Relaxed structures: FrTl3I4

In FrTl3I4, one Tl atom in 12 (site 1 of 2) was replaced by Mg or Zn. All runs used one cell of 32 atoms, in which the atoms and the lattice relaxed.

FrTl3I4 (Cmmm), relaxed in r2SCAN+rVV10:
{"group": "Cmmm", "cell": {"a": 10.232, "b": 14.352, "c": 5.042}, "sites": [["Fr", "2a", 0, 0, 0], ["I", "4h", 0.2283, 0.5, 0.5], ["I", "4i", 0, 0.2605, 0], ["Tl", "2b", 0, 0.5, 0], ["Tl", "4f", 0.25, 0.25, 0.5]]}

Mg substituting for Tl (site 1 of 2) in FrTl3I4 (Cmmm), 1 in 12, relaxed in r2SCAN (doubtful: the k-mesh, or the interpolation on it, may be too coarse):
{"group": "Immm", "cell": {"a": 10.287, "b": 14.408, "c": 20.204}, "sites": [["Fr", "2a", 0, 0, 0], ["Fr", "2c", 0, 0, 0.5], ["Fr", "4i", 0, 0, 0.2315], ["I", "4g", 0, 0.2608, 0], ["I", "4h", 0, 0.2866, 0.5], ["I", "8l", 0, 0.2593, 0.2511], ["I", "8m", 0.1986, 0.5, 0.3937], ["I", "8m", 0.236, 0.5, 0.1303], ["Mg", "2b", 0, 0.5, 0.5], ["Tl", "2d", 0, 0.5, 0], ["Tl", "4j", 0, 0.5, 0.2515], ["Tl", "16o", 0.2494, 0.2473, 0.3748]]}

Mg substituting for Tl (site 1 of 2) in FrTl3I4 (Cmmm), 1 in 12, relaxed in PBEsol:
{"group": "Immm", "cell": {"a": 10.086, "b": 14.087, "c": 19.686}, "sites": [["Fr", "2a", 0, 0, 0], ["Fr", "2c", 0, 0, 0.5], ["Fr", "4i", 0, 0, 0.2326], ["I", "4g", 0, 0.2607, 0], ["I", "4h", 0, 0.2844, 0.5], ["I", "8l", 0, 0.2594, 0.2513], ["I", "8m", 0.1999, 0.5, 0.3922], ["I", "8m", 0.2353, 0.5, 0.1297], ["Mg", "2b", 0, 0.5, 0.5], ["Tl", "2d", 0, 0.5, 0], ["Tl", "4j", 0, 0.5, 0.2511], ["Tl", "16o", 0.2499, 0.2523, 0.1252]]}

Mg substituting for Tl (site 1 of 2) in FrTl3I4 (Cmmm), 1 in 12, relaxed in r2SCAN+rVV10 (doubtful: it relaxed to a cell whose proportions differ from the given one's by over 8%):
{"group": "Immm", "cell": {"a": 10.529, "b": 14.208, "c": 19.096}, "sites": [["Fr", "2a", 0, 0, 0], ["Fr", "2c", 0, 0, 0.5], ["Fr", "4i", 0, 0, 0.229], ["I", "4g", 0, 0.2604, 0], ["I", "4h", 0, 0.2846, 0.5], ["I", "8l", 0, 0.2589, 0.2513], ["I", "8m", 0.1988, 0.5, 0.3917], ["I", "8m", 0.2386, 0.5, 0.1302], ["Mg", "2b", 0, 0.5, 0.5], ["Tl", "2d", 0, 0.5, 0], ["Tl", "4j", 0, 0.5, 0.2491], ["Tl", "16o", 0.249, 0.2476, 0.3744]]}

Mg substituting for Tl (site 1 of 2) in FrTl3I4 (Cmmm), 1 in 12, relaxed in HSE06 (doubtful: this method may have relaxed the cell to another structure than the given one):
{"group": "Immm", "cell": {"a": 10.52, "b": 14.514, "c": 19.974}, "sites": [["Fr", "2a", 0, 0, 0], ["Fr", "2c", 0, 0, 0.5], ["Fr", "4i", 0, 0, 0.2341], ["I", "4g", 0, 0.26, 0], ["I", "4h", 0, 0.2906, 0.5], ["I", "8l", 0, 0.258, 0.2488], ["I", "8m", 0.1982, 0.5, 0.3937], ["I", "8m", 0.2381, 0.5, 0.1294], ["Mg", "2b", 0, 0.5, 0.5], ["Tl", "2d", 0, 0.5, 0], ["Tl", "4j", 0, 0.5, 0.2513], ["Tl", "16o", 0.2487, 0.2472, 0.3749]]}

Zn substituting for Tl (site 1 of 2) in FrTl3I4 (Cmmm), 1 in 12, spin-polarized, relaxed in r2SCAN:
{"group": "Immm", "cell": {"a": 10.297, "b": 14.468, "c": 20.228}, "sites": [["Fr", "2a", 0, 0, 0], ["Fr", "2c", 0, 0, 0.5], ["Fr", "4i", 0, 0, 0.2381], ["I", "4g", 0, 0.2607, 0], ["I", "4h", 0, 0.2698, 0.5], ["I", "8l", 0, 0.2598, 0.2507], ["I", "8m", 0.2102, 0.5, 0.3859], ["I", "8m", 0.2336, 0.5, 0.128], ["Tl", "2d", 0, 0.5, 0], ["Tl", "4j", 0, 0.5, 0.2518], ["Tl", "16o", 0.2453, 0.2507, 0.3761], ["Zn", "2b", 0, 0.5, 0.5]]}

Zn substituting for Tl (site 1 of 2) in FrTl3I4 (Cmmm), 1 in 12, spin-polarized, relaxed in PBEsol:
{"group": "Immm", "cell": {"a": 10.068, "b": 14.122, "c": 19.753}, "sites": [["Fr", "2a", 0, 0, 0], ["Fr", "2c", 0, 0, 0.5], ["Fr", "4i", 0, 0, 0.2378], ["I", "4g", 0, 0.2607, 0], ["I", "4h", 0, 0.2717, 0.5], ["I", "8l", 0, 0.26, 0.2506], ["I", "8m", 0.2091, 0.5, 0.3866], ["I", "8m", 0.2331, 0.5, 0.128], ["Tl", "2d", 0, 0.5, 0], ["Tl", "4j", 0, 0.5, 0.2519], ["Tl", "16o", 0.2456, 0.2508, 0.3761], ["Zn", "2b", 0, 0.5, 0.5]]}

Zn substituting for Tl (site 1 of 2) in FrTl3I4 (Cmmm), 1 in 12, spin-polarized, relaxed in r2SCAN+rVV10:
{"group": "Immm", "cell": {"a": 10.198, "b": 14.258, "c": 19.853}, "sites": [["Fr", "2a", 0, 0, 0], ["Fr", "2c", 0, 0, 0.5], ["Fr", "4i", 0, 0, 0.2366], ["I", "4g", 0, 0.2607, 0], ["I", "4h", 0, 0.2704, 0.5], ["I", "8l", 0, 0.2599, 0.2506], ["I", "8m", 0.2095, 0.5, 0.3864], ["I", "8m", 0.2339, 0.5, 0.1284], ["Tl", "2d", 0, 0.5, 0], ["Tl", "4j", 0, 0.5, 0.252], ["Tl", "16o", 0.2458, 0.2507, 0.376], ["Zn", "2b", 0, 0.5, 0.5]]}

Zn substituting for Tl (site 1 of 2) in FrTl3I4 (Cmmm), 1 in 12, spin-polarized, relaxed in HSE06:
{"group": "Immm", "cell": {"a": 10.328, "b": 14.572, "c": 20.45}, "sites": [["Fr", "2a", 0, 0, 0], ["Fr", "2c", 0, 0, 0.5], ["Fr", "4i", 0, 0, 0.24], ["I", "4g", 0, 0.2598, 0], ["I", "4h", 0, 0.2691, 0.5], ["I", "8l", 0, 0.259, 0.2504], ["I", "8m", 0.2128, 0.5, 0.385], ["I", "8m", 0.2344, 0.5, 0.1275], ["Tl", "2d", 0, 0.5, 0], ["Tl", "4j", 0, 0.5, 0.2516], ["Tl", "16o", 0.2452, 0.2508, 0.3762], ["Zn", "2b", 0, 0.5, 0.5]]}
